Relaxed structures: amorphous Al65Si35 oxynitride with 44% N

A learned potential made each cell by melting and quenching, and DFT then relaxed it at 0 K.

A cell of the glass, with its volume free (Al28N26O33Si15), relaxed in r2SCAN+rVV10:
102
Lattice="10.3198 0 0 0 10.3198 0 0 0 10.3198" pbc="T T T"
N 1.334 8.129 0.031
N 4.449 8.866 0.087
O 9.622 5.764 0.302
O 3.029 0.835 0.505
N 7.49 2.018 0.555
O 4.938 2.925 0.639
Al 9.544 1.644 0.806
N 3.61 5.84 0.777
O 8.563 7.845 0.817
O 7.059 9.853 0.836
Al 10.268 7.26 0.913
Al 2.952 7.668 0.923
Al 5.41 6.285 0.953
Si 9.914 4.418 1.167
Al 2.898 4.21 1.339
O 6.978 5.529 1.286
N 9.794 10.132 1.542
Si 6.073 2.265 1.637
Al 5.534 9.405 1.642
O 1.178 4.583 1.686
Si 8.334 9.212 1.716
Al 3.387 1.364 2.099
O 0.123 2.148 2.199
O 5.59 7.665 2.152
N 5.233 0.803 2.514
O 0.122 7.263 2.616
O 2.658 8.001 2.638
N 9.234 4.446 2.694
N 3.286 3.179 2.827
Al 7.479 4.669 2.772
Si 0.292 0.699 2.924
N 6.2 3.36 2.956
N 2.02 0.681 3.159
N 7.728 9.018 3.257
Al 0.577 4.54 3.458
Al 6.751 7.564 3.522
Si 1.388 7.529 3.562
Si 4.717 3.477 3.823
O 1.673 5.909 4.05
O 7.119 5.89 3.957
O 9.693 0.486 4.206
Al 2.394 2.207 4.359
Si 5.31 0.757 4.567
Al 2.453 9.904 4.598
O 1.007 3.329 4.71
N 1.139 8.636 4.81
N 4.293 9.738 4.846
Al 8.293 9.893 4.809
N 4.372 2.185 4.923
N 4.559 4.753 4.985
O 5.907 7.623 5.064
Al 3.025 5.741 5.243
N 6.848 0.696 5.371
Al 6.032 5.825 5.351
O 2.157 1.014 5.637
O 3.453 7.339 5.61
Si 4.642 8.386 5.77
O 8.738 2.532 5.95
Al 10.265 3.282 6.181
N 8.826 8.801 6.244
Si 0.223 8.708 6.285
Si 7.377 1.899 6.525
Al 4.487 3.242 6.638
O 2.237 5.058 6.592
N 9.911 4.955 6.805
O 6.171 2.872 6.882
N 6.674 5.719 6.951
O 0.526 10.207 7.064
Si 0.959 5.786 7.325
N 0.902 7.489 7.336
O 4.979 8.533 7.333
Al 2.117 0.97 7.354
Al 8.371 5.505 7.522
O 0.676 2.376 7.638
O 3.396 2.222 7.718
Al 8.289 8.532 7.999
Al 9.787 0.799 8.176
N 8.006 1.573 8.303
N 4.564 4.356 8.404
Si 6.04 5.197 8.408
Al 2.075 8.202 8.537
N 2.682 9.934 8.466
O 8.578 6.916 8.581
O 3.497 7.145 8.734
O 6.738 9.096 8.768
O 1.429 5.163 8.859
Si 5.246 8.07 8.887
N 7.521 4.517 9.058
O 9.319 9.565 9.06
Al 1.009 3.345 9.168
Al 3.249 5.439 9.194
O 5.115 0.941 9.317
Al 4.184 2.703 9.326
Al 6.891 0.437 9.524
Si 8.051 2.996 9.5
N 5.984 6.627 9.513
Si 3.765 10.295 9.678
O 0.391 1.107 9.753
O 2.58 3.358 10.07
Al 7.888 6.28 10.146
N 9.692 3.298 10.168
Al 0.393 9.717 10.23

A cell of the glass, with its volume free (Al28N26O33Si15), relaxed in r2SCAN+rVV10:
102
Lattice="10.3997 0 0 0 10.3997 0 0 0 10.3997" pbc="T T T"
N 4.472 8.199 0.009
N 1.299 2.626 0.066
Si 1.791 4.248 0.141
O 5.678 5.448 0.093
O 9.684 6.907 0.054
O 5.954 0.028 0.18
O 1.702 8.483 0.178
Al 9.11 0.188 0.33
Si 4.664 1.038 0.427
O 8.229 1.958 0.392
Al 1.041 6.723 0.61
Al 6.268 8.628 0.62
N 3.201 0.283 0.832
Si 3.197 8.951 0.873
O 2.801 6.43 0.971
Al 1.655 1.264 1.24
O 8.464 9.096 1.151
Al 5.115 4.236 1.344
N 5.24 2.298 1.386
N 0.07 0.418 1.543
O 1.026 4.826 1.471
Si 9.059 7.598 1.464
Al 7.135 2.419 1.723
N 7.806 6.838 2.273
N 0.194 7.201 2.33
N 6.721 4.049 2.449
O 5.902 8.708 2.377
Al 3.384 6.513 2.597
N 3.249 8.412 2.574
O 4.69 5.442 2.715
Al 0.259 5.373 2.904
O 1.602 1.782 3.019
Si 7.655 5.336 3.028
O 6.942 1.26 3.073
Si 0.25 0.657 3.189
Al 5.117 1.775 3.206
O 9.103 4.568 3.189
Al 1.446 8.107 3.334
Si 4.654 9.14 3.401
O 4.385 0.285 3.553
Al 6.896 7.763 3.716
Al 2.334 3.012 4.012
N 4.167 3.114 3.973
N 0.97 9.741 3.95
N 9.415 1.48 4.067
N 2.376 6.436 4.124
N 0.816 4.221 4.24
Al 5.472 4.611 4.232
Si 7.912 0.597 4.292
O 7.785 9.31 4.271
Al 9.553 3.318 4.498
N 7.03 5.88 4.557
N 5.285 8.318 4.787
Si 1.855 5.135 5.243
Al 3.746 7.351 5.289
Si 1.239 9.39 5.553
N 7.136 0.859 5.746
O 5.902 3.478 5.695
O 2.54 3.671 5.733
O 4.406 5.731 5.722
O 0.094 8.233 5.746
O 2.669 8.634 5.73
Al 4.197 2.969 5.925
O 8.467 3.685 5.867
Al 6.765 9.47 6.073
Al 7.762 5.426 6.313
Al 7.196 2.516 6.412
O 1.319 0.331 6.484
O 3.931 1.317 6.46
O 1.569 5.937 6.552
Si 9.645 7.689 7.019
N 8.22 8.593 7.031
Si 2.753 0.624 7.286
Si 4.802 5.5 7.328
N 9.25 6.084 7.303
O 4.205 3.948 7.592
N 6.431 5.573 7.601
N 5.92 9.521 7.86
Al 1.895 6.493 8.097
O 2.201 2.008 8.18
O 7.106 2.282 8.212
N 3.81 6.675 8.244
O 0.595 7.932 8.186
N 2.953 9.728 8.318
O 9.888 2.716 8.437
Si 7.434 8.816 8.496
Al 4.399 8.629 8.557
Al 6.373 0.71 8.823
Si 0.744 1.943 9.044
Al 3.654 3.027 8.962
Al 9.705 5.68 9.039
Al 1.339 9.322 9.035
O 8.042 10.252 9.21
O 0.323 0.355 9.295
O 4.726 1.644 9.259
Al 8.372 2.942 9.275
Al 6.934 5.895 9.331
N 1.142 5.457 9.429
O 8.31 4.685 9.606
N 7.127 7.673 9.669
Al 4.1 6.247 10.129
N 3.497 4.22 10.374

A cell of the glass, with its volume free (Al28N26O33Si15), relaxed in r2SCAN+rVV10:
102
Lattice="10.5365 0 0 0 10.5365 0 0 0 10.5365" pbc="T T T"
N 3.497 3.116 -0.001
Al 0.524 5.173 0.008
O 1.435 6.534 0.482
N 4.18 6.773 0.587
O 8.114 7.564 0.667
O 7.252 10.49 0.716
Si 8.397 6.017 0.892
Al 0.341 1.844 0.975
Al 7.895 1.527 1.149
N 0.645 3.702 1.244
N 6.991 5.113 1.198
Si 5.819 9.784 1.175
O 1.347 0.303 1.42
N 4.436 0.277 1.362
Al 2.563 3.638 1.434
Si 2.697 6.806 1.465
Al 5.448 6.024 1.641
Al 10.256 10.006 1.579
N 9.497 1.138 2.016
Al 2.78 9.92 1.993
N 9.585 5.894 2.119
O 2.855 5.25 2.252
N 6.672 2.165 2.398
N 2.417 8.167 2.49
O 6.113 8.96 2.492
Al 7.219 3.945 2.597
Si 10.335 4.433 2.623
Al 4.426 1.345 2.918
O 10.202 8.832 2.886
N 2.906 2.648 2.961
O 8.986 3.522 3.032
Al 9.345 7.329 3.259
N 5.34 6.248 3.407
O 2.952 0.23 3.583
Al 9.455 1.846 3.725
Al 5.984 7.88 3.8
Al 2.588 4.355 3.861
Al 1.173 8.338 3.911
N 0.768 4.393 3.974
Si 2.104 1.554 4.114
O 7.764 7.277 4.081
Si 6.579 2.173 4.163
N 6.377 3.877 4.278
N 5.395 1.01 4.461
O 0.044 6.989 4.53
N 0.463 1.285 4.581
Si 5.257 5.108 4.652
O 5.072 8.73 5.015
N 8.059 1.864 5.116
N 3.723 4.752 5.161
Al 0.119 5.397 5.327
O 2.823 2.145 5.442
N 1.276 9.32 5.488
Si 5.127 10.25 5.531
Al 7.7 6.27 5.556
O 8.905 4.978 5.755
Si 0.269 0.093 5.85
O 6.04 5.775 6.052
N 9.212 10.036 6.092
O 2.499 7.106 6.221
Si 7.916 0.525 6.303
O 6.562 10.085 6.425
Al 8.377 3.375 6.596
O 1.235 4.899 6.592
Al 2.966 5.496 6.61
N 3.929 0.144 6.697
O 7.807 7.551 6.691
Si 3.65 1.858 6.788
Si 1.49 8.214 6.774
O 5.175 2.423 7.068
Al 9.129 8.583 7.248
O 0.483 0.713 7.439
O 0.055 7.686 7.362
N 7.833 1.431 7.736
Al 0.918 3.649 7.736
Al 6.551 8.314 7.718
Al 5.737 5.257 7.81
N 2.523 2.584 7.942
N 9.711 3.311 7.913
O 2.204 8.922 8.049
N 7.046 3.937 8.057
Si 3.595 9.762 8.098
Si 6.395 2.301 8.199
N 3.948 5.027 8.154
O 4.784 8.617 8.174
O 7.959 9.029 8.576
Al 1.708 1.009 8.742
Al 9.481 1.611 8.709
O 6.2 6.737 8.675
Si 3.106 3.874 9.07
Al 8.507 3.949 9.238
O 1.499 4.482 9.227
N 3.243 0.265 9.352
O 5.788 1.774 9.576
Al 4.952 7.514 9.687
O 0.417 1.593 9.771
O 9.269 5.313 10.105
O 8.506 2.442 10.222
Al 4.253 1.41 10.338
Al 8.073 9.089 10.331
O 5.877 8.823 10.406
O 9.682 9.702 10.527

A cell of the glass, with its volume free (Al28N26O33Si15), relaxed in r2SCAN+rVV10:
102
Lattice="10.4676 0 0 0 10.4676 0 0 0 10.4676" pbc="T T T"
O 2.488 1.541 0.148
Al 5.764 4.047 0.067
Al 9.91 8.302 0.341
Al 6.497 7.081 0.409
O 3.004 6.565 0.456
O 8.31 9.069 0.647
Al 9.35 5.562 0.85
Al 2.16 8.265 0.983
N 5.64 2.51 1.231
O 3.545 9.522 1.218
Al 6.661 1.039 1.272
O 0.587 9.183 1.36
Si 9.382 2.583 1.469
O 10.134 6.946 1.557
O 2.947 3.494 1.743
Al 1.965 2.013 1.793
Al 3.197 5.326 1.815
O 4.919 4.829 1.865
N 9.034 4.178 2.071
O 8.192 1.622 2.153
N 6.6 7.457 2.154
Si 7.642 8.88 2.166
O 0.264 2.037 2.29
Si 4.598 3.22 2.3
N 6.494 10.103 2.46
N 2.232 8.101 2.894
Al 0.154 8.25 2.934
Al 3.107 9.717 2.917
O 8.91 8.762 3.123
N 2.346 0.955 3.233
O 2.537 5.518 3.38
Si 8.622 4.519 3.729
Si 6.665 6.878 3.725
Al 7.83 1.692 3.938
N 4.566 2.786 3.93
O 8.066 6.052 3.884
Al 0.576 1.136 4.045
Si 2.197 6.915 4.111
Si 6.025 9.818 4.114
O 7.296 3.479 4.162
N 4.303 9.876 4.312
O 0.372 9.906 4.443
Al 3.703 1.259 4.461
O 5.618 5.781 4.451
N 0.536 7.134 4.575
O 9.411 1.791 4.698
Al 5.628 3.972 4.765
N 6.608 8.254 4.78
N 6.87 0.569 4.941
N 9.644 4.483 5.059
N 3.261 7.159 5.532
Al 0.209 8.649 5.605
O 1.097 2.189 5.661
Al 9.88 6.136 5.711
Al 3.245 9.122 5.878
Al 9.973 2.999 5.957
Al 4.812 6.229 6.097
O 9.028 7.829 6.077
N 3.181 0.76 6.245
Si 7.391 8.061 6.335
O 4.897 4.401 6.356
Al 7.196 0.508 6.677
N 1.562 8.702 6.889
Si 1.888 1.643 6.994
O 4.696 9.35 7.044
O 0.569 5.987 7.149
Al 2.121 6.893 7.072
N 6.223 6.958 7.212
O 5.753 1.428 7.282
Si 4.416 0.489 7.393
N 7.178 9.325 7.503
O 8.654 5.86 7.723
O 8.141 1.404 7.812
O 9.872 3.057 7.77
Al 3.848 4.117 7.796
O 0.853 0.715 7.897
N 2.54 2.822 7.992
N 3.301 5.846 8.069
Si 5.684 8.378 8.171
Al 0.706 9.229 8.501
Si 10.074 6.173 8.553
Al 9.767 1.303 8.687
Al 7.168 5.669 8.724
Al 6.627 2.148 8.79
N 4.024 0.609 8.97
O 4.257 8.047 9.016
O 9.564 10.063 9.132
N 4.749 3.244 9.217
Si 9.2 3.665 9.227
N 7.409 3.819 9.207
N 10.348 7.68 9.156
Si 3.43 2.176 9.32
Al 7.81 9.707 9.408
Si 3.979 6.501 9.47
O 6.508 8.432 9.65
N 10.151 4.958 9.747
O 1.963 9.106 9.764
N 5.506 5.847 9.906
O 6.925 0.743 9.983
Al 3.105 10.29 10.22
N 9.545 2.332 10.267
O 7.963 6.268 10.385

A cell of the glass, with its volume free (Al28N26O33Si15), relaxed in r2SCAN+rVV10:
102
Lattice="10.4386 0 0 0 10.4386 0 0 0 10.4386" pbc="T T T"
Al 7.396 2.441 0.005
Al 6.051 10.035 0.018
O 6.014 3.716 0.122
Si 10.149 4.771 0.133
Si 0.339 7.7 0.124
O 4.304 10.394 0.144
O 2.024 7.712 0.218
O 8.545 4.707 0.367
Si 0.228 -0.001 0.512
O 9.132 2.329 0.504
N 4.501 7.787 0.501
O 2.624 2.573 0.58
N 2.942 5.134 0.598
Al 3.011 0.92 0.851
N 10.42 6.252 0.89
N 9.936 8.98 0.896
Si 3.309 6.652 1.266
O 0.42 3.848 1.405
N 6.869 2.081 1.82
Si 6.105 3.567 1.829
Al 3.099 3.738 1.849
Al 8.509 5.746 1.841
O 7.519 7.22 1.774
N 6.748 9.709 1.804
N 0.245 0.999 1.884
Si 9.946 2.51 1.922
Al 8.425 8.756 2.008
Al 5.716 7.893 2.203
O 4.673 6.304 2.396
O 4.665 3.466 2.454
Al 0.964 5.542 2.488
N 2.933 0.737 2.632
O 7.038 4.773 2.58
N 2.285 6.869 2.718
Si 6.806 0.733 2.814
Al 1.245 0.572 3.337
O 9.358 2.973 3.313
O 9.77 5.493 3.251
N 2.3 4.362 3.384
N 4.276 8.88 3.489
O 9.029 8.593 3.621
Si 3.985 0.142 3.761
Al 3.665 5.648 3.773
O 7.969 0.652 3.912
Al 2.495 8.177 3.925
O 5.519 0.789 3.959
Al 6.594 5.627 4.114
O 6.217 7.386 4.118
N 1.161 9.377 4.37
Al 9.496 4.224 4.558
N 1.13 1.678 4.814
Al 2.146 3.305 4.814
N 5.105 4.937 4.771
Si 4.936 8.098 4.877
Si 9.995 8.85 4.856
O 8.08 5.412 5.124
N 3.494 0.284 5.381
N 3.49 7.252 5.413
Al 8.383 0.916 5.546
Al 1.757 0.107 5.837
N 0.75 4.068 5.861
N 10.068 7.477 5.894
O 9.574 10.117 5.865
N 9.016 2.608 6.038
O 3.556 3.192 5.996
Al 5.149 0.358 6.059
Si 0.302 2.405 6.131
O 5.5 9.023 6.113
Si 4.866 4.265 6.233
Si 8.699 6.529 6.33
O 6.991 0.449 6.725
O 7.52 7.543 6.713
Si 3.312 6.747 7.075
O 4.142 5.379 7.25
N 6.082 3.635 7.313
Al 8.053 3.847 7.288
O 1.478 9.404 7.292
N 1.444 1.641 7.404
O 1.713 6.398 7.434
Al 0.596 7.862 7.393
Al 6.809 8.946 7.368
Al 3.29 2.203 7.465
Al 0.451 4.971 7.461
N 9.12 5.359 7.457
O 4.767 1.219 7.575
Al 6.519 1.757 8.031
O 3.851 7.717 8.324
Al 1.163 0.204 8.524
N 8.087 2.674 8.654
O 3.632 3.419 8.746
Al 5.272 4.355 8.997
O 10.429 7.835 8.988
N 6.265 8.793 9.084
Al 9.745 2.393 9.238
N 0.528 4.001 9.198
O 5.749 5.994 9.207
O 10.114 0.644 9.422
Si 5.246 7.48 9.385
O 6.555 1.061 9.676
Al 2.349 3.899 9.863
N 1.841 10.304 10.221
Al 3.193 8.987 10.264

A cell of the glass, with its volume free (Al28N26O33Si15), relaxed in r2SCAN+rVV10:
102
Lattice="10.4457 0 0 0 10.4457 0 0 0 10.4457" pbc="T T T"
N 8.703 8.532 0.051
Si 4.404 9.142 0.137
Si 9.743 9.806 0.116
O 0.929 9.552 0.239
Si 3.199 4.134 0.288
N 1.427 3.856 0.431
O 4.517 0.215 0.545
Al 8.769 6.783 0.466
Al 2.048 8.271 0.663
N 4.305 3.009 0.846
Al 7.029 8.515 0.763
Si 8.265 2.822 1.092
O 7.157 4.067 1.181
O 3.11 5.587 1.151
Al 1.227 5.794 1.272
O 3.755 8.146 1.329
O 7.263 6.876 1.435
O 9.392 0.24 1.51
O 9.89 6.129 1.593
O 7.26 1.68 1.712
O 9.56 2.811 2.123
Al 0.791 3.382 2.065
Al 5.47 3.508 2.137
O 1.473 7.572 2.233
N 6.828 9.524 2.25
Si 7.9 0.341 2.341
Al 4.086 6.524 2.307
O 5.351 5.275 2.454
O 1.095 4.918 2.923
Al 6.667 6.294 2.996
O 1.406 2.201 3.17
Al 9.716 6.698 3.322
Al 10.383 1.124 3.409
O 9.311 8.412 3.437
N 5.264 7.556 3.523
Si 5.902 9.188 3.648
N 5.257 2.863 3.811
O 8.229 5.884 3.813
Al 1.289 8.311 3.828
N 8.558 0.511 3.916
N 4.702 10.363 3.894
O 3.269 6.07 4.075
N 1.139 10.12 4.108
Al 1.616 5.484 4.529
Al 3.003 10.264 4.519
Si 4.876 1.455 4.63
Si 8.575 9.318 4.585
O 2.93 8.464 4.681
N 0.506 6.951 4.842
Si 4.119 7.298 4.811
Al 1.635 2.543 4.994
O 7.867 3.31 5.046
N 6.989 8.918 5.012
N 10.386 1.709 5.263
Al 8.125 4.983 5.331
N 3.19 1.486 5.433
Al 5.972 3.472 5.392
Al 8.37 1.715 5.457
O 6.405 5.253 5.523
Si 0.464 0.166 5.676
N 1.273 4.185 5.717
N 6.112 1.491 5.891
N 9.642 9.465 6.001
N 4.67 7.284 6.388
Al 0.169 7.836 6.535
O 4.628 4.003 6.61
Al 6.17 8.472 6.646
N 9.135 5.235 6.832
O 1.481 0.15 6.953
Si 0.265 4.48 7.036
Al 5.561 5.703 7.082
O 8.515 1.317 7.188
N 4.431 9.881 7.198
Si 5.722 0.616 7.337
Al 3.173 0.929 7.313
O 6.962 6.963 7.44
N 1.57 8.191 7.729
Al 3.552 8.269 7.702
O 6.934 9.833 7.672
Al 8.74 9.938 7.667
O 9.309 7.783 7.791
Si 8.445 6.417 7.894
O 0.229 3.1 8.042
O 0.944 5.545 8.064
Si 4.737 3.546 8.211
N 4.972 1.803 8.375
Al 9.342 1.958 8.599
N 6 4.616 8.594
O 3.459 6.646 8.556
Si 1.857 6.731 8.642
Al 1.357 10.075 8.837
N 9.861 0.169 9.033
N 3.253 3.886 9.023
N 2.363 1.234 9.066
Al 1.662 2.962 9.175
O 8.396 5.812 9.457
O 3.09 8.988 9.588
Al 7.308 4.308 9.752
N 8.485 2.864 9.881
O 5.748 8.483 10.047
Al 4.03 1.6 10.068
O 1.332 6.875 10.216
